Relaxed structures from a DFT study of Al on Ni's site paired with one Ni vacancy in Al3Ni (Pnma)

They can include metastable forms and reference structures, such as a clean host or a free molecule. Learned potentials proposed many of the starting structures, and made any amorphous part.

A periodic cell (Al97Ni30), relaxed in r2SCAN:
127
Lattice="-13.1669 0 0 -6.5835 -7.3073 -9.5349 6.5835 -7.3073 9.5349" pbc="T T T"
Al -8.753 -6.883 -8.892
Al -15.344 -6.844 -8.915
Al -12.043 -6.907 -7.81
Al -5.468 -6.884 -7.773
Ni -12.32 -9.141 -6.879
Ni -5.745 -9.118 -6.856
Al -16.408 -5.484 -6.751
Al -9.831 -5.48 -6.766
Al -14.303 -7.735 -6.546
Al -7.722 -7.697 -6.502
Al -10.988 -7.724 -5.424
Al -4.439 -7.721 -5.373
Al -13.13 -5.504 -5.194
Al -6.531 -5.44 -5.21
Ni -15.613 -9.14 -5.059
Ni -9.024 -9.127 -5.046
Ni -10.747 -5.498 -4.497
Ni -4.175 -5.485 -4.502
Al -13.241 -9.182 -4.405
Al -6.67 -9.11 -4.343
Al -15.325 -11.367 -4.162
Al -8.817 -4.037 -4.185
Al -8.745 -11.359 -4.117
Al -15.346 -6.91 -4.138
Al -8.716 -6.867 -4.099
Al -15.356 -4.06 -4.098
Al -12.12 -6.941 -3.079
Al -12.136 -4.055 -3.097
Al -5.28 -3.941 -3.063
Al -12.041 -11.379 -3.026
Al -5.455 -11.35 -3.024
Al -5.487 -6.853 -3.011
Al -9.936 -9.13 -2.793
Al -3.365 -9.141 -2.798
Ni -14.053 -5.499 -2.66
Al -7.509 -4.951 -2.212
Ni -12.318 -9.15 -2.131
Ni -5.742 -9.094 -2.106
Ni -12.332 -1.818 -2.117
Ni -5.667 -1.8 -2.085
Al -9.798 -12.82 -1.985
Al -3.227 -12.741 -1.987
Al -10.043 -5.487 -2.046
Al -3.232 -5.507 -1.955
Al -14.3 -10.546 -1.757
Al -7.701 -10.546 -1.731
Al -14.308 -7.736 -1.739
Al -7.745 -7.712 -1.727
Al -14.295 -3.255 -1.713
Al -11.001 -10.561 -0.653
Al -11.035 -7.734 -0.656
Al -11.156 -3.339 -0.686
Al -4.432 -10.531 -0.638
Al -4.393 -7.724 -0.627
Al -4.353 -3.284 -0.645
Al -13.12 -12.771 -0.403
Al -6.523 -12.773 -0.411
Al -13.123 -5.515 -0.4
Al -8.928 -1.97 -0.378
Ni -9.038 -9.148 -0.28
Ni -2.434 -9.144 -0.258
Ni -2.413 -1.822 -0.247
Al -6.418 -5.754 -0.129
Ni -10.735 -12.791 0.266
Ni -4.153 -12.772 0.272
Ni -10.743 -5.511 0.277
Ni -4.092 -5.509 0.331
Al -6.433 -1.875 0.335
Al -6.65 -9.098 0.422
Al -0.06 -9.146 0.401
Al -0.064 -1.827 0.429
Al -8.644 -4.309 0.468
Al -8.757 -11.364 0.65
Al -2.178 -11.374 0.628
Al -8.799 -6.972 0.695
Al -2.139 -6.919 0.666
Al -2.139 -4.067 0.67
Al -5.481 -11.373 1.731
Al 1.125 -11.375 1.732
Al 1.129 -6.908 1.746
Al -5.417 -4.077 1.773
Al 1.121 -4.064 1.752
Al -5.358 -6.929 1.885
Al -9.933 -9.152 1.982
Al -3.351 -9.133 1.997
Al -3.36 -1.836 1.982
Ni -7.447 -12.793 2.111
Ni -0.862 -12.78 2.083
Ni -0.839 -5.49 2.13
Al -9.98 -1.797 2.058
Ni -7.413 -5.523 2.152
Ni -5.729 -9.154 2.672
Ni 0.858 -9.142 2.657
Al -3.187 -5.477 2.824
Al -9.81 -5.447 2.771
Al -7.746 -3.247 2.924
Al -7.717 -10.563 3.043
Al -1.119 -10.541 3.003
Al -7.699 -7.739 3.038
Al -1.095 -7.73 3.038
Al -1.117 -3.24 3.039
Al -4.448 -10.563 4.109
Al 2.198 -10.549 4.076
Al 2.18 -7.717 4.115
Al -4.408 -3.241 4.135
Al 2.146 -3.241 4.14
Al -4.406 -7.748 4.185
Al -6.513 -5.465 4.374
Al 0.079 -5.468 4.372
Ni -9.015 -9.133 4.5
Ni -2.436 -9.135 4.479
Ni 2.447 -5.471 5.028
Ni -4.134 -5.483 5.055
Al -0.056 -9.165 5.198
Al -6.653 -9.124 5.169
Al -8.752 -6.892 5.412
Al -2.141 -6.876 5.377
Al -5.491 -6.886 6.49
Al 1.179 -6.885 6.494
Al -3.407 -9.104 6.668
Al 3.272 -9.111 6.761
Ni -7.447 -5.469 6.869
Ni -0.834 -5.466 6.859
Al -1.023 -7.681 7.722
Al -7.709 -7.705 7.806
Al -4.529 -7.671 8.891
Al 2.226 -7.685 8.87

A periodic cell (Al97Ni30), relaxed in r2SCAN:
127
Lattice="-13.1669 0 0 -6.5835 -7.3073 -9.5349 6.5835 -7.3073 9.5349" pbc="T T T"
Al -15.363 -6.883 -8.852
Al -8.786 -6.876 -8.903
Al -12.038 -6.912 -7.788
Al -5.459 -6.887 -7.788
Ni -5.711 -9.123 -6.907
Ni -12.311 -9.128 -6.819
Al -16.407 -5.468 -6.732
Al -9.818 -5.487 -6.746
Al -14.296 -7.726 -6.505
Al -7.705 -7.716 -6.521
Al -4.378 -7.73 -5.459
Al -11.003 -7.737 -5.395
Al -13.134 -5.482 -5.157
Al -6.535 -5.5 -5.175
Ni -15.586 -9.156 -5.081
Ni -9.032 -9.164 -5.073
Ni -10.748 -5.505 -4.478
Ni -4.185 -5.486 -4.497
Al -13.243 -9.164 -4.38
Al -6.646 -9.114 -4.371
Al -15.322 -11.37 -4.152
Al -8.807 -4.101 -4.209
Al -8.736 -11.371 -4.137
Al -15.362 -6.913 -4.107
Al -8.765 -6.935 -4.135
Al -15.374 -4.065 -4.096
Al -5.435 -11.378 -3.055
Al -12.064 -11.386 -3.01
Al -5.31 -6.957 -2.998
Al -12.116 -6.932 -3.05
Al -12.104 -4.05 -3.03
Al -5.249 -3.874 -2.972
Al -9.961 -9.19 -2.806
Al -3.341 -9.182 -2.818
Ni -14.045 -5.482 -2.655
Al -7.415 -5.342 -2.373
Al -7.731 -2.78 -2.164
Ni -12.324 -9.153 -2.124
Ni -5.717 -9.165 -2.135
Ni -12.328 -1.819 -2.087
Al -9.801 -12.8 -1.988
Al -3.242 -12.794 -1.985
Al -10.021 -5.512 -2.037
Al -3.209 -5.511 -1.854
Al -7.754 -7.868 -1.787
Al -7.688 -10.586 -1.72
Al -14.308 -10.548 -1.736
Al -14.319 -7.724 -1.726
Al -14.325 -3.229 -1.742
Al -11.036 -7.733 -0.656
Ni -6.369 -3.921 -0.709
Al -10.956 -3.235 -0.657
Al -4.23 -3.155 -0.696
Al -11.029 -10.564 -0.626
Al -4.426 -10.556 -0.637
Al -4.369 -7.764 -0.631
Al -13.121 -12.775 -0.397
Al -6.511 -12.751 -0.379
Al -13.103 -5.477 -0.417
Ni -9.051 -9.184 -0.276
Ni -8.976 -1.785 -0.348
Ni -2.426 -1.772 -0.257
Ni -2.438 -9.133 -0.243
Al -6.417 -6.126 -0.137
Ni -10.746 -12.788 0.271
Ni -4.15 -12.766 0.297
Ni -10.703 -5.473 0.27
Al -0.066 -9.122 0.409
Al -8.573 -4.138 0.397
Al -0.058 -1.837 0.389
Al -6.652 -9.129 0.451
Al -6.619 -1.817 0.464
Al -2.173 -4.064 0.65
Al -8.771 -11.386 0.664
Al -2.175 -11.361 0.656
Al -8.826 -6.962 0.662
Al -2.197 -6.892 0.669
Al -5.381 -4.077 1.609
Al 1.134 -6.886 1.735
Al 1.125 -4.061 1.719
Al -5.461 -11.379 1.77
Al 1.122 -11.376 1.756
Al -5.228 -6.935 1.911
Al -9.89 -1.903 1.928
Al -9.917 -9.164 1.994
Al -3.345 -9.133 2.02
Al -3.374 -1.86 1.992
Ni -7.438 -12.799 2.129
Ni -0.864 -12.796 2.085
Ni -7.355 -5.538 2.086
Ni -0.877 -5.477 2.073
Ni -5.709 -9.167 2.71
Ni 0.869 -9.135 2.655
Al -9.751 -5.385 2.718
Al -3.172 -5.465 2.905
Al -1.108 -10.558 3.029
Al -7.66 -7.738 3.006
Al -1.105 -7.729 3.016
Al -7.662 -3.279 2.968
Al -1.092 -3.227 3.013
Al -7.712 -10.569 3.05
Al -4.434 -10.566 4.15
Al 2.176 -10.534 4.134
Al 2.188 -7.702 4.121
Al -4.444 -3.28 4.119
Al 2.172 -3.226 4.103
Al -4.401 -7.757 4.239
Al 0.077 -5.452 4.327
Al -6.497 -5.489 4.365
Ni -9 -9.122 4.481
Ni -2.414 -9.132 4.518
Ni 2.455 -5.455 4.968
Al 0.043 -9.074 5.146
Ni -4.139 -5.485 5.097
Al -6.659 -9.14 5.194
Al -8.733 -6.872 5.364
Al -2.112 -6.876 5.393
Al -5.486 -6.875 6.548
Al 1.15 -6.911 6.465
Al -3.456 -9.023 6.712
Al 3.206 -9.035 6.704
Ni -7.462 -5.479 6.881
Ni -0.821 -5.456 6.854
Al -7.718 -7.707 7.784
Al -1.106 -7.543 7.857
Al -4.425 -7.713 8.919
Al 2.1 -7.68 8.855

A periodic cell (Al97Ni30), relaxed in r2SCAN:
127
Lattice="-13.1669 0 0 -6.5835 -7.3073 -9.5349 6.5835 -7.3073 9.5349" pbc="T T T"
Al -8.785 -6.901 -8.903
Al -15.374 -6.904 -8.809
Al -12.066 -6.909 -7.759
Al -5.463 -6.891 -7.804
Ni -12.332 -9.142 -6.869
Ni -5.735 -9.116 -6.894
Al -16.399 -5.452 -6.797
Al -9.827 -5.481 -6.754
Al -14.342 -7.75 -6.526
Al -7.71 -7.684 -6.501
Al -4.355 -7.763 -5.483
Al -10.979 -7.715 -5.396
Al -13.095 -5.484 -5.163
Al -6.528 -5.423 -5.218
Ni -15.59 -9.156 -5
Ni -9.008 -9.119 -5.044
Ni -4.13 -5.54 -4.623
Ni -10.698 -5.466 -4.457
Al -13.224 -9.143 -4.382
Al -6.634 -9.107 -4.363
Al -15.364 -11.378 -4.12
Al -8.725 -11.364 -4.128
Al -15.34 -6.915 -4.123
Al -8.713 -6.85 -4.093
Al -15.365 -4.084 -4.098
Al -8.77 -3.924 -4.119
Al -5.337 -6.936 -3.076
Al -5.008 -4.063 -3.112
Al -12.056 -11.366 -3.028
Al -5.48 -11.373 -3.037
Al -12.062 -6.898 -3.038
Al -12.09 -4.05 -3.03
Al -9.902 -9.136 -2.784
Al -3.353 -9.141 -2.763
Ni -14.024 -5.487 -2.664
Al -7.299 -5.093 -2.417
Ni -12.294 -9.128 -2.113
Ni -5.737 -9.115 -2.104
Ni -12.301 -1.816 -2.084
Al -9.833 -12.776 -2.007
Al -3.285 -12.831 -1.992
Al -9.893 -5.358 -1.995
Al -6.173 -2.124 -2.029
Al -3.134 -5.564 -1.867
Al -14.293 -10.544 -1.755
Al -7.695 -10.571 -1.731
Al -14.282 -7.736 -1.747
Al -7.692 -7.705 -1.728
Al -14.286 -3.242 -1.729
Ni -8.375 -3.067 -1.584
Al -10.876 -3.175 -0.668
Al -10.988 -10.552 -0.647
Al -4.453 -10.563 -0.645
Al -10.993 -7.708 -0.649
Al -4.421 -7.726 -0.604
Al -4.36 -3.3 -0.564
Al -4.494 -0.466 -0.604
Al -6.561 -12.871 -0.411
Al -13.112 -12.804 -0.412
Al -13.078 -5.471 -0.421
Ni -2.445 -9.155 -0.272
Ni -9.011 -9.136 -0.284
Ni -2.466 -1.82 -0.284
Al -6.444 -5.652 -0.113
Ni -10.738 -12.782 0.268
Ni -4.19 -12.815 0.272
Ni -10.724 -5.474 0.268
Al -6.647 -9.116 0.432
Al -0.055 -9.131 0.38
Ni -4.101 -5.496 0.368
Al -0.046 -1.815 0.386
Al -6.948 -1.895 0.507
Al -8.742 -11.376 0.638
Al -2.204 -11.404 0.593
Al -2.127 -6.904 0.627
Al -8.689 -4.109 0.569
Al -8.776 -6.903 0.661
Al -2.113 -4.048 0.67
Al -5.487 -11.375 1.731
Al 1.101 -11.379 1.71
Al 1.144 -6.89 1.736
Al 1.155 -4.035 1.711
Al -5.441 -4.077 1.837
Al -9.936 -9.121 1.948
Al -5.393 -6.926 1.879
Al -9.924 -1.869 1.86
Al -3.385 -9.119 1.966
Al -3.349 -1.83 2.001
Ni -7.438 -12.784 2.142
Ni -0.874 -12.785 2.064
Ni -0.824 -5.473 2.097
Ni -7.433 -5.514 2.157
Ni 0.859 -9.143 2.616
Ni -5.743 -9.152 2.697
Al -9.822 -5.463 2.795
Al -3.177 -5.483 2.82
Al -1.17 -10.553 2.935
Al -7.719 -7.738 3.035
Al -1.114 -7.707 2.959
Al -7.777 -3.25 2.985
Al -1.09 -3.236 3.039
Al -7.729 -10.559 3.053
Al 2.228 -10.557 4.019
Al -4.434 -10.569 4.114
Al 2.17 -7.718 4.123
Al 2.169 -3.243 4.105
Al -4.432 -7.727 4.184
Al -4.401 -3.217 4.16
Al 0.07 -5.465 4.347
Ni -2.455 -9.101 4.38
Al -6.524 -5.478 4.382
Ni -9.028 -9.133 4.524
Al -0.034 -9.179 4.954
Ni -4.143 -5.468 5.048
Ni 2.414 -5.495 5.062
Al -6.659 -9.133 5.194
Al -8.751 -6.891 5.4
Al -2.139 -6.891 5.358
Al 1.031 -6.964 6.5
Al -5.483 -6.873 6.517
Al -3.432 -9.118 6.602
Al 3.26 -9.085 6.801
Ni -7.465 -5.472 6.876
Ni -0.872 -5.517 6.875
Al -7.692 -7.709 7.803
Al -1.501 -7.707 7.895
Al -4.381 -7.702 8.876

A periodic cell (Al97Ni30), relaxed in r2SCAN:
127
Lattice="-13.1669 0 0 -6.5835 -7.3073 -9.5349 6.5835 -7.3073 9.5349" pbc="T T T"
Al -8.786 -6.9 -8.891
Al -5.462 -6.885 -7.786
Al -12.002 -6.876 -7.744
Ni -5.733 -9.128 -6.907
Ni -12.302 -9.138 -6.781
Al -16.406 -5.478 -6.742
Al -9.803 -5.452 -6.747
Al -14.316 -7.727 -6.537
Al -7.707 -7.705 -6.508
Al -10.979 -7.73 -5.381
Al -4.428 -7.716 -5.42
Al -13.143 -5.503 -5.189
Al -6.543 -5.469 -5.197
Ni -15.613 -9.135 -5.051
Ni -9.003 -9.139 -5.045
Ni -10.758 -5.491 -4.505
Ni -4.192 -5.469 -4.489
Al -13.244 -9.17 -4.379
Al -6.655 -9.124 -4.345
Al -15.328 -11.363 -4.157
Al -8.82 -4.014 -4.19
Al -8.7 -11.392 -4.114
Al -15.375 -6.907 -4.118
Al -8.754 -6.902 -4.119
Al -15.357 -4.054 -4.127
Al -12.116 -6.923 -3.06
Al -12.148 -4.045 -3.109
Al -12.029 -11.395 -3.003
Al -5.446 -11.38 -3.031
Al -5.398 -6.929 -3.03
Al -5.338 -3.828 -3.042
Al -9.904 -9.159 -2.781
Al -3.347 -9.152 -2.783
Ni -14.074 -5.485 -2.664
Al -7.477 -5.235 -2.438
Ni -12.303 -9.15 -2.129
Ni -5.722 -9.139 -2.103
Al -10.048 -5.477 -2.052
Ni -12.352 -1.814 -2.12
Al -9.778 -12.835 -1.985
Al -3.208 -12.742 -1.965
Al -3.267 -5.456 -1.956
Al -14.288 -10.55 -1.756
Al -7.682 -10.596 -1.729
Al -7.679 -7.758 -1.733
Al -14.304 -7.73 -1.745
Al -14.31 -3.24 -1.733
Ni -7.003 -3.201 -1.255
Al -11.01 -7.731 -0.658
Al -11.18 -3.33 -0.684
Al -10.989 -10.558 -0.643
Al -4.411 -10.543 -0.632
Al -4.409 -7.718 -0.622
Al -4.5 -3.264 -0.637
Al -13.124 -12.784 -0.401
Al -6.486 -12.832 -0.399
Al -13.125 -5.494 -0.408
Al -8.938 -1.931 -0.449
Ni -9.008 -9.145 -0.289
Ni -2.425 -9.139 -0.268
Ni -2.517 -1.821 -0.303
Al -6.398 -5.46 -0.182
Ni -10.726 -12.796 0.264
Ni -4.133 -12.76 0.3
Ni -10.725 -5.495 0.266
Ni -4.092 -5.505 0.345
Al -6.629 -9.148 0.413
Al -0.051 -9.14 0.38
Al -0.119 -1.823 0.406
Al -8.665 -4.229 0.497
Al -8.742 -14.153 0.596
Al -2.153 -11.364 0.633
Al -8.735 -6.925 0.632
Al -2.138 -6.915 0.648
Al -2.188 -4.049 0.648
Al -6.477 -1.773 0.554
Al -8.748 -11.369 0.653
Al -5.476 -11.365 1.733
Al 1.13 -11.376 1.736
Al 1.128 -6.897 1.723
Al 1.122 -4.072 1.746
Al -5.406 -6.922 1.808
Al -5.372 -4.083 1.878
Al -9.92 -9.141 1.974
Al -3.344 -9.131 1.985
Al -9.94 -1.85 2.033
Al -3.361 -1.84 2.001
Ni -7.442 -12.793 2.111
Ni -0.86 -12.786 2.086
Ni -7.403 -5.499 2.141
Ni -0.843 -5.478 2.09
Ni 0.869 -9.13 2.614
Ni -5.725 -9.138 2.662
Al -9.796 -5.462 2.75
Al -3.17 -5.503 2.827
Al -7.705 -10.553 3.034
Al -1.101 -10.533 3.006
Al -7.702 -7.722 3.018
Al -1.099 -7.718 3.018
Al -1.114 -3.25 3.029
Al -7.734 -3.246 2.959
Al -4.451 -10.546 4.104
Al 2.157 -10.515 4.121
Al -4.395 -7.723 4.143
Al 2.175 -7.715 4.098
Al 2.149 -3.228 4.131
Al -4.374 -3.236 4.2
Al 0.077 -5.469 4.34
Al -6.505 -5.464 4.373
Ni -9.011 -9.123 4.485
Ni -2.427 -9.129 4.467
Ni 2.453 -5.449 4.987
Ni -4.116 -5.486 5.059
Al -6.648 -9.107 5.153
Al -0.023 -9.109 5.198
Al -8.756 -6.881 5.392
Al -2.108 -6.912 5.409
Al 1.257 -6.901 6.438
Al -5.489 -6.89 6.476
Al -3.458 -9.087 6.617
Al 3.217 -9.112 6.752
Ni -7.446 -5.476 6.861
Ni -0.804 -5.538 6.889
Al -0.771 -7.865 7.7
Al -7.728 -7.708 7.791
Al 2.125 -7.665 8.842
Al -4.533 -7.67 8.876

A periodic cell (Al97Ni30), relaxed in r2SCAN:
127
Lattice="-13.1669 0 0 -6.5835 -7.3073 -9.5349 6.5835 -7.3073 9.5349" pbc="T T T"
Al -15.305 -6.87 -8.944
Al -8.808 -6.894 -8.926
Al -5.472 -6.901 -7.778
Al -12.027 -6.882 -7.74
Ni -5.751 -9.155 -6.894
Al -16.39 -5.494 -6.916
Ni -12.309 -9.117 -6.809
Al -9.793 -5.458 -6.735
Al -7.772 -7.759 -6.559
Al -14.311 -7.716 -6.519
Al -4.394 -7.836 -5.442
Al -10.961 -7.714 -5.375
Al -6.76 -5.6 -5.315
Al -13.071 -5.493 -5.175
Ni -9.037 -9.179 -5.064
Ni -15.598 -9.15 -5.045
Al -4.236 -5.436 -4.537
Al -6.673 -9.203 -4.387
Al -13.213 -9.135 -4.365
Ni -10.661 -5.478 -4.44
Al -15.343 -11.373 -4.113
Al -8.751 -11.4 -4.136
Al -15.246 -6.969 -4.085
Al -8.716 -6.963 -4.072
Al -15.168 -3.972 -4.079
Al -8.69 -4.042 -4.057
Ni -4.245 -3.408 -3.341
Al -5.499 -7.099 -3.056
Al -12.029 -11.38 -3.016
Al -5.446 -11.4 -3.014
Al -12.053 -6.891 -3.015
Al -12.056 -4.068 -3.026
Al -6.186 -4.56 -2.936
Al -9.927 -9.169 -2.791
Al -3.357 -9.152 -2.774
Ni -14.033 -5.481 -2.631
Ni -5.755 -9.184 -2.077
Ni -12.296 -9.137 -2.112
Ni -12.28 -1.827 -2.103
Al -9.799 -12.809 -1.988
Al -3.236 -12.845 -1.965
Al -9.789 -5.492 -1.978
Al -3.276 -5.382 -1.964
Al -7.72 -10.57 -1.76
Al -14.287 -10.54 -1.753
Al -14.272 -7.721 -1.703
Al -7.733 -7.688 -1.713
Al -14.246 -3.219 -1.67
Al -7.849 -3.236 -1.631
Al -4.581 -3.225 -0.874
Al -11.001 -10.558 -0.635
Al -4.421 -10.555 -0.621
Al -11.009 -7.73 -0.631
Al -4.441 -7.71 -0.641
Al -10.991 -3.24 -0.647
Al -13.109 -12.776 -0.403
Al -6.488 -12.792 -0.405
Al -13.138 -5.474 -0.381
Al -6.582 -5.468 -0.378
Ni -9.019 -9.149 -0.287
Ni -2.458 -9.121 -0.284
Ni -2.484 -1.798 -0.284
Ni -9.006 -1.786 -0.24
Ni -10.728 -12.787 0.262
Ni -4.149 -12.767 0.305
Ni -10.749 -5.487 0.256
Ni -4.187 -5.489 0.271
Al -6.653 -9.172 0.415
Al -0.08 -9.146 0.378
Al -0.084 -1.823 0.424
Al -6.649 -1.81 0.506
Al -8.729 -11.364 0.608
Al -2.175 -11.347 0.628
Al -8.734 -6.87 0.602
Al -2.281 -4.049 0.614
Al -2.196 -6.9 0.657
Al -8.794 -4.074 0.686
Al 1.095 -11.385 1.719
Al 1.098 -6.881 1.729
Al 1.118 -4.075 1.732
Al -5.43 -4.021 1.706
Al -5.454 -11.364 1.774
Al -5.454 -6.894 1.762
Al -9.925 -9.008 1.918
Ni -0.882 -12.797 2.012
Al -3.339 -9.131 1.989
Al -9.938 -1.85 1.971
Al -3.39 -1.835 1.98
Ni -7.425 -12.786 2.115
Ni -7.426 -5.463 2.114
Ni -0.881 -5.471 2.077
Ni 0.853 -9.119 2.569
Ni -5.721 -9.139 2.674
Al -9.819 -5.526 2.779
Al -3.234 -5.493 2.784
Al -7.741 -10.534 3.009
Al -1.115 -10.535 3.028
Al -7.694 -7.711 3.015
Al -1.157 -3.266 2.988
Al -7.688 -3.248 3.04
Al -1.086 -7.719 3.06
Al 2.262 -10.441 3.892
Al -4.361 -10.544 4.148
Al -4.38 -7.729 4.125
Al 2.123 -7.722 4.141
Al -4.422 -3.264 4.132
Al 2.174 -3.28 4.101
Al 0.055 -5.447 4.343
Al -6.504 -5.461 4.359
Ni -9.013 -9.104 4.535
Ni -2.38 -9.131 4.521
Ni -4.142 -5.495 5.035
Ni 2.431 -5.483 5.026
Al -6.613 -9.129 5.158
Al 0.102 -9.288 5.374
Al -2.127 -6.898 5.409
Al -8.704 -6.848 5.365
Al -5.448 -6.897 6.494
Al 1.117 -6.932 6.491
Al -3.347 -9.091 6.744
Al 3.322 -8.784 6.884
Ni -7.432 -5.469 6.885
Ni -0.84 -5.503 6.888
Al -1.055 -7.758 7.787
Al -7.622 -7.694 7.828
Al -4.421 -7.708 8.909
Al 2.023 -7.714 8.94

A periodic cell (Al97Ni30), relaxed in r2SCAN:
127
Lattice="-13.1669 0 0 -6.5835 -7.3073 -9.5349 6.5835 -7.3073 9.5349" pbc="T T T"
Al -15.344 -6.877 -8.871
Al -8.827 -6.915 -8.911
Al -5.446 -6.914 -7.837
Al -11.996 -6.856 -7.732
Ni -5.73 -9.132 -6.931
Al -16.409 -5.481 -6.784
Ni -12.285 -9.129 -6.747
Al -9.768 -5.422 -6.736
Al -14.29 -7.698 -6.482
Al -7.706 -7.722 -6.549
Al -4.379 -7.74 -5.49
Al -10.973 -7.713 -5.373
Al -6.545 -5.454 -5.263
Al -13.115 -5.464 -5.171
Ni -8.998 -9.149 -5.052
Ni -15.585 -9.142 -5.049
Ni -4.165 -5.509 -4.562
Ni -10.725 -5.463 -4.479
Al -13.216 -9.171 -4.363
Al -6.635 -9.127 -4.38
Al -8.754 -6.911 -4.169
Al -8.792 -3.895 -4.168
Al -15.332 -11.376 -4.149
Al -8.698 -11.409 -4.141
Al -15.36 -6.904 -4.12
Al -15.373 -4.061 -4.133
Al -5.448 -11.365 -3.063
Al -5.317 -6.99 -3.078
Al -5.203 -3.919 -3.107
Al -12.024 -11.405 -3.013
Al -12.092 -6.905 -3.047
Al -12.141 -4.054 -3.029
Al -9.921 -9.16 -2.798
Al -3.336 -9.155 -2.789
Ni -14.065 -5.477 -2.658
Al -7.388 -5.379 -2.584
Ni -12.296 -9.145 -2.122
Ni -5.71 -9.148 -2.117
Al -9.783 -12.785 -1.989
Al -3.243 -12.793 -1.981
Al -9.983 -5.489 -2.045
Ni -12.442 -1.819 -2.037
Al -3.236 -5.488 -1.936
Al -14.275 -10.551 -1.778
Al -14.285 -7.726 -1.76
Al -1.221 -3.232 -1.752
Al -7.69 -10.563 -1.739
Al -7.672 -7.796 -1.747
Al -7.124 -3.119 -1.398
Al -4.411 -10.551 -0.651
Al -11.014 -7.711 -0.657
Al -10.943 -3.201 -0.691
Al -10.993 -10.564 -0.649
Al -4.418 -7.727 -0.624
Al -4.496 -3.249 -0.635
Al -13.108 -12.836 -0.426
Al -6.499 -12.73 -0.373
Al -13.105 -5.44 -0.423
Ni -9.027 -9.136 -0.278
Ni -2.424 -9.139 -0.33
Ni -8.901 -1.829 -0.263
Ni -2.565 -1.815 -0.31
Al -6.475 -5.561 -0.197
Ni -10.732 -12.799 0.256
Ni -4.141 -12.754 0.295
Ni -10.721 -5.465 0.251
Ni -4.128 -5.505 0.326
Al -6.641 -9.147 0.408
Al -0.052 -9.135 0.369
Al -0.119 -1.824 0.365
Al -8.76 -11.364 0.649
Al -2.142 -11.38 0.586
Al -8.757 -6.896 0.617
Al -2.138 -6.906 0.623
Al -8.713 -4.094 0.584
Al -2.207 -4.041 0.637
Al -6.636 -1.701 0.68
Al -5.477 -11.364 1.728
Al 1.091 -11.378 1.71
Al 1.089 -6.893 1.72
Al 1.136 -4.048 1.7
Al -5.415 -6.898 1.817
Al -5.408 -4.058 1.824
Al -3.351 -9.155 1.886
Al -9.91 -1.852 1.938
Ni -0.853 -12.825 2.016
Al -9.949 -9.113 1.962
Ni -0.841 -5.454 2.049
Al -3.363 -1.843 2.007
Ni -7.438 -12.776 2.123
Ni -7.42 -5.487 2.133
Ni -5.696 -9.13 2.64
Ni 0.8 -9.134 2.655
Al -9.811 -5.461 2.747
Al -3.163 -5.5 2.825
Al -1.189 -10.557 2.978
Al -7.694 -10.542 3.037
Al -7.692 -7.725 3.002
Al -1.212 -7.71 3.033
Al -7.709 -3.253 3.012
Al -1.108 -3.251 3.009
Al -4.498 -10.582 4.078
Al 2.205 -10.539 4.055
Al -4.341 -7.723 4.092
Al 2.18 -7.702 4.107
Al 2.177 -3.227 4.086
Al -4.37 -3.274 4.184
Al 0.039 -5.519 4.331
Al -6.475 -5.496 4.367
Ni -9.005 -9.118 4.465
Ni 2.44 -5.443 4.984
Al 0.095 -9.134 5.086
Ni -4.086 -5.532 5.08
Al -6.644 -9.103 5.174
Al -8.755 -6.872 5.363
Al -2.039 -7.079 5.517
Al -3.846 -9.136 6.365
Al -5.492 -6.889 6.525
Al 1.181 -6.899 6.452
Ni -1.655 -9.245 6.568
Al 3.144 -9.068 6.711
Ni -7.455 -5.485 6.865
Ni -0.812 -5.464 6.889
Al -7.794 -7.713 7.772
Al -0.918 -7.615 7.964
Al -4.348 -7.759 8.852
Al 2.029 -7.687 8.865
